Relaxed structures: amorphous Fe69Si20B11

A learned potential made each cell by melting and quenching, and DFT then relaxed it at 0 K.

A cell of the glass, with its volume free (B10Fe68Si20), relaxed in r2SCAN:
98
Lattice="10.3154 0 0 0 10.3154 0 0 0 10.3154" pbc="T T T"
Fe 2.111 0.289 0.014
Fe 2.865 2.806 0.351
Si 5.309 7.062 0.376
Fe 0.826 5.351 0.618
Si 0.63 1.949 0.684
Fe 6.265 9.244 0.686
Fe 9.297 3.584 0.901
Si 4.627 4.56 0.857
Fe 8.035 1.101 1.055
Fe 7.01 4.454 1.105
Fe 3.046 6.622 1.146
Si 8.457 8.578 1.067
Fe 0.023 9.968 1.165
Fe 4.151 0.51 1.329
Fe 5.8 2.274 1.38
Si 8.887 6.078 1.378
Si 2.261 9.181 1.833
Fe 0.517 7.561 1.967
B 3.722 2.644 2.225
Fe 4.479 8.444 2.177
Fe 2.109 1.221 2.464
Fe 1.143 3.543 2.627
B 1.632 5.841 2.574
Fe 6.717 7.805 2.582
Fe 9.785 1.709 2.672
Fe 3.255 4.68 2.658
Fe 6.01 10.25 2.875
Fe 8.513 9.884 3.069
Fe 8.492 3.658 3.198
Si 7.182 5.577 3.223
B 4.572 1.608 3.278
Fe 5.516 3.698 3.252
Fe 4.923 6.225 3.331
Si 7.369 1.73 3.397
Fe 10.115 5.407 3.359
Fe 2.718 7.51 3.509
Fe 8.865 7.463 3.48
Fe 0.732 9.724 3.819
Fe 3.362 10.071 3.864
B 0.948 1.783 4.033
B 7.227 8.838 4.332
Fe 2.928 2.812 4.37
B 5.1 0.603 4.583
Si 0.63 7.429 4.606
B 4.19 4.583 4.69
Fe 2.155 5.314 4.674
Fe 5.113 8.649 4.685
Fe 9.426 1.017 4.932
Fe 0.08 3.445 4.979
Fe 6.941 6.994 5.118
Fe 7.021 0.356 5.244
Si 8.511 5.071 5.205
Fe 5.249 2.507 5.383
Fe 6.158 4.817 5.413
Fe 9.059 8.805 5.446
Fe 7.742 2.804 5.548
Fe 1.873 0.871 5.605
Fe 4.21 6.531 5.637
Fe 2.608 8.487 5.764
Fe 0.144 5.752 6.09
Fe 4.553 0.087 6.454
Fe 6.851 8.834 6.71
B 8.447 0.13 6.812
Si 3.476 2.121 6.828
B 4.553 8.387 6.816
Fe 0.246 10.063 6.84
Si 10.21 2.079 6.873
Fe 1.654 3.742 6.945
Fe 4.124 4.441 7.025
Si 2.306 6.043 6.958
Fe 8.302 6.36 7.262
Si 5.874 6.624 7.27
Fe 6.75 1.18 7.547
Si 6.451 3.622 7.454
Fe 8.973 3.956 7.476
Fe 0.768 7.759 7.457
Si 8.916 8.502 7.769
Fe 2.651 9.432 7.987
Fe 1.618 1.376 8.316
Si 0.244 5.621 8.432
Fe 3.764 7.158 8.363
B 2.951 3.049 8.57
Fe 5.411 9.255 8.59
Fe 3.97 0.976 8.864
Fe 9.485 1.557 9.065
Si 0.403 9.591 9.144
Fe 0.725 3.455 9.188
Fe 6.023 5.336 9.218
Fe 4.99 3.12 9.295
Fe 7.195 7.534 9.257
Fe 8.081 9.967 9.273
Fe 2.889 4.989 9.376
Fe 7.499 2.838 9.49
Fe 8.545 5.185 9.552
Si 1.751 7.405 9.67
Si 6.094 0.934 9.827
Fe 9.715 7.473 9.759
Fe 3.709 8.843 10.186

A cell of the glass, with its volume free (B12Fe70Si20), relaxed in r2SCAN:
102
Lattice="10.4299 0 0 0 10.4299 0 0 0 10.4299" pbc="T T T"
Fe 8.253 7.085 0.014
Fe 3.776 4.661 0.131
B 0.352 3.249 0.429
Fe 4.62 6.933 0.362
Fe 8.821 2.571 0.506
Fe 6.48 1.358 0.627
B 6.474 8.089 0.704
Fe 2.461 0.565 0.933
Fe 8.642 0.271 1.273
Fe 4.267 2.638 1.292
Fe 6.771 3.835 1.261
Fe 0.36 7.257 1.315
B 6.652 9.777 1.335
Fe 2.942 8.545 1.362
Fe 6.574 6.233 1.591
Fe 1.984 3.785 1.828
Fe 0.575 9.629 1.849
Fe 4.659 0.373 2.016
Fe 0.176 1.631 2.131
Fe 2.817 6.097 2.074
Fe 8.216 8.41 2.095
Fe 9.764 3.843 2.299
Fe 8.833 6.007 2.323
B 4.763 6.699 2.461
Fe 5.531 8.56 2.611
Fe 8.13 2.088 2.835
Fe 4.816 4.721 2.913
Si 0.706 5.616 3.015
Si 5.846 2.424 3.143
Fe 6.851 0.19 3.192
Si 3.359 2.777 3.521
Si 3.372 9.417 3.49
Si 9.499 10.115 3.516
Fe 7.32 4.438 3.618
Fe 1.74 7.733 3.72
Fe 1.76 0.748 3.863
Fe 6.58 6.839 3.899
Fe 1.039 3.26 4.053
Fe 9.701 7.516 4.104
B 9.46 2.712 4.154
Fe 2.704 5.044 4.341
Fe 4.013 7.204 4.303
Fe 4.338 0.871 4.386
Fe 7.671 8.91 4.573
Fe 9.71 4.797 4.739
B 0.881 6.213 5.052
Fe 5.319 9.195 5.108
Fe 8.752 0.763 5.38
Fe 7.7 2.908 5.416
Fe 5.146 3.068 5.433
Si 6.39 0.915 5.465
Fe 5.354 5.667 5.641
Si 7.931 5.97 5.645
B 0.865 7.986 5.574
Fe 2.514 2.315 5.704
Fe 2.93 9.289 5.904
Si 0.936 0.176 6.009
Fe 10.297 2.43 6.051
Fe 9.492 9.002 6.098
Fe 2.431 6.766 6.33
Si 3.539 4.475 6.413
Fe 6.991 7.896 6.649
Fe 1.158 4.52 6.726
Fe 10.104 6.63 6.738
Si 4.166 1.074 6.786
Si 4.602 7.591 6.76
Fe 8.99 4.248 6.932
Si 6.554 4.232 7.045
B 8.557 2.173 7.347
Si 7.612 10.207 7.297
Fe 0.965 8.582 7.619
Fe 6.185 1.917 7.718
Fe 5.283 9.684 7.692
Fe 9.96 0.486 7.787
Si 1.389 2.179 7.827
Fe 3.497 2.994 8.127
B 1.514 6.312 8.104
Fe 2.39 0.111 8.194
Si 8.82 8.177 8.214
B 10.16 5.164 8.335
Fe 8.043 5.943 8.264
Fe 3.657 5.78 8.376
Fe 9.977 3.036 8.74
Fe 3.283 8.157 8.69
Fe 5.965 7.538 8.852
Fe 7.601 3.528 9.012
B 6.175 0.43 9.187
Fe 8.208 1.116 9.191
Fe 0.046 6.924 9.345
Fe 1.444 4.522 9.377
Fe 4.263 1.107 9.485
Si 5.395 3.165 9.633
Fe 7.389 9.373 9.832
Si 6.333 5.419 9.856
B 3.238 9.804 9.931
Si 1.383 9.027 10.033
Fe 0.279 1.007 10.126
Fe 9.632 9.217 10.139
Si 2.374 2.553 10.202
Si 2.277 6.584 10.27
Fe 9.443 4.947 10.421
Fe 5.071 9.445 10.406

A cell of the glass, with its volume free (B10Fe68Si20), relaxed in r2SCAN:
98
Lattice="10.3225 0 0 0 10.3225 0 0 0 10.3225" pbc="T T T"
Si 6.058 7.435 0.124
Si 3.917 8.785 0.126
Fe 0.199 10.106 0.089
Fe 5.018 3.641 0.237
Si 7.518 4.024 0.289
B 9.085 1.266 0.613
Fe 7.097 1.681 0.634
Fe 2.598 0.407 0.668
Fe 2.151 3.233 0.722
Si 1.702 7.772 0.826
Fe 3.879 6.516 0.963
B 9.546 8.749 1.399
Fe 5.953 9.767 1.384
Si 10.124 4.443 1.52
Fe 10.037 6.749 1.55
Fe 0.554 1.622 1.603
Fe 7.721 7.93 1.636
Fe 4.539 1.58 1.842
Fe 1.839 5.545 1.783
Si 5.432 5.347 2.117
Fe 8.753 0.085 2.267
B 2.483 1.986 2.332
Fe 6.455 3.354 2.294
Fe 7.818 5.543 2.31
Fe 8.809 2.673 2.405
Fe 3.308 8.674 2.382
Fe 0.854 9.366 2.529
Fe 3.77 3.78 2.563
Fe 5.565 7.568 2.629
B 2.705 0.314 2.815
Si 6.729 1.113 2.953
Fe 1.289 3.532 3.286
Fe 9.22 7.9 3.511
Fe 3.345 6.08 3.588
Fe 9.745 5.229 3.739
Fe 1.134 7.128 3.684
Fe 4.825 10.147 3.715
Fe 7.067 9.127 3.849
Fe 0.886 1.16 3.928
Fe 3.315 1.828 4.178
Si 7.521 4.149 4.262
Fe 5.542 2.648 4.428
Fe 2.286 9.42 4.545
Si 9.468 9.966 4.473
Si 5.357 5.639 4.661
Fe 7.488 6.608 4.685
Fe 4.501 7.965 4.79
Si 3.015 4.043 4.886
Si 9.966 2.982 4.95
Fe 7.333 0.81 5.264
B 9.574 6.76 5.33
B 2.499 7.298 5.27
Fe 1.162 5.511 5.548
Fe 3.796 0.274 5.872
Fe 0.63 8.233 5.944
Fe 1.736 2.156 5.964
Fe 9.043 4.819 6.026
Fe 8.341 8.519 6.071
Si 5.866 9.334 6.172
Fe 9.796 0.921 6.342
Fe 3.673 5.833 6.257
B 6.233 2.288 6.42
Fe 6.412 4.44 6.426
Fe 4.266 2.918 6.495
Si 8.182 2.645 6.827
Fe 5.682 7.041 6.824
Fe 3.359 8.407 6.881
Si 1.619 10.178 6.901
Si 7.768 6.262 7.193
B 3.067 1.486 7.394
Fe 2.269 4.146 7.412
Fe 0.115 3.092 7.504
B 0.292 5.051 7.462
Fe 7.47 0.151 7.591
Fe 5.184 0.954 7.554
Fe 9.918 6.88 7.623
Si 1.941 6.54 7.725
Fe 9.772 9.502 8.007
Si 4.58 4.51 8.128
Fe 8.578 4.393 8.467
Fe 6.427 2.818 8.615
Fe 7.644 8.081 8.556
Fe 3.343 10.176 8.641
Fe 5.555 9.106 8.722
Fe 1.204 1.321 8.793
Fe 4.22 7.021 8.806
Fe 8.821 1.485 8.857
Fe 1.605 8.597 8.874
Fe 6.335 5.553 9.013
Fe 3.496 2.513 9.089
B 1.458 3.412 9.15
Fe 0.49 5.333 9.612
Fe 2.875 5.084 9.695
Si 9.823 7.879 9.769
Si 5.15 0.984 9.91
Fe 9.939 3.003 10.141
Fe 8.284 6.199 10.152
Fe 8.069 9.779 10.176

A cell of the glass, with its volume free (B12Fe70Si20), relaxed in r2SCAN:
102
Lattice="10.3875 0 0 0 10.3875 0 0 0 10.3875" pbc="T T T"
Fe 4.34 10.139 0.087
Si 6.988 6.192 0.232
Fe 9.197 5.335 0.283
Fe 6.346 8.426 0.259
B 0.274 2.536 0.381
Si 2.058 9.955 0.589
Si 6.735 0.333 0.736
Fe 8.854 1.377 0.834
Fe 7.265 3.61 0.922
Fe 4.977 1.779 1.038
Si 4.121 7.983 1
Fe 0.94 4.309 1.058
Fe 8.777 7.537 1.253
Si 10.078 9.712 1.42
Fe 5.122 5.707 1.643
Fe 2.755 6.162 1.555
B 3.071 1.314 1.713
Fe 0.932 1.386 1.848
Fe 3.085 3.467 1.994
Fe 1.256 7.922 2.062
Fe 9.391 3.347 2.24
Si 5.415 3.497 2.45
Fe 7.557 5.397 2.412
Fe 5.268 9.757 2.399
Si 9.909 5.878 2.506
Si 6.514 7.552 2.465
Fe 7.972 9.517 2.51
Fe 2.815 9.971 2.745
Fe 6.928 1.533 2.829
B 7.416 3.513 3.108
B 9.653 8.11 3.064
Si 9.266 1.117 3.229
B 2.272 1.748 3.239
Fe 4.17 7.63 3.381
Fe 4.324 1.533 3.491
B 2.251 6.724 3.546
Fe 1.371 4.857 3.551
Si 3.815 5.208 3.58
Fe 0.43 9.831 3.637
Fe 8.147 6.831 4.179
Fe 0.522 2.497 4.338
B 7.414 4.708 4.362
Fe 6.383 8.86 4.426
B 7.689 0.257 4.53
Fe 2.914 3.226 4.463
Fe 5.822 6.115 4.495
Fe 9.495 4.726 4.629
Fe 0.363 7.04 4.557
Fe 2.272 8.474 4.569
Si 4.175 9.834 4.691
Fe 8.127 2.599 4.784
Fe 5.697 3.47 4.802
Fe 8.891 8.97 4.862
Fe 2.037 0.693 5.044
Fe 5.919 1.016 5.15
Fe 2.842 6.314 5.625
Fe 9.491 0.751 5.716
B 6.933 7.26 5.969
Fe 4.826 7.952 6.038
Si 0.549 9.237 5.989
Si 3.976 4.296 6.186
Fe 3.777 1.748 6.426
Fe 7.47 5.012 6.357
Si 0.583 5.413 6.386
Fe 1.781 3.328 6.538
Fe 9.072 7.131 6.556
Fe 7.271 9.4 6.618
Fe 9.717 3.166 6.685
Si 7.384 1.447 6.844
Fe 2.817 9.15 6.783
Si 4.997 10.26 7.044
Fe 0.972 1.026 7.199
Fe 5.276 5.915 7.156
Fe 5.831 3.132 7.303
B 3.513 7.237 7.587
Fe 1.043 7.528 7.645
B 7.981 3.318 7.805
Fe 9.455 9.318 7.828
Fe 2.44 5.583 7.956
B 2.474 2.038 8.148
Fe 9.248 5.187 8.051
Fe 7.034 7.37 8.077
Fe 9.062 1.247 8.311
Fe 3.651 3.639 8.338
Fe 4.921 8.451 8.525
Fe 2.675 0.039 8.738
Fe 6.647 10.235 8.757
Si 4.624 1.615 8.926
Fe 1.034 3.593 8.907
Fe 6.934 4.757 8.852
Si 9.136 7.277 9.154
Fe 6.93 2.146 9.34
Fe 4.749 6.259 9.537
Fe 2.672 7.899 9.513
Fe 9.135 3.253 9.602
Fe 0.373 0.699 9.754
Si 0.956 6.162 9.838
Fe 0.475 8.595 9.922
Fe 8.502 9.527 10.056
Fe 5.11 3.812 10.246
Si 2.906 4.674 10.216
Fe 2.522 2.154 10.285
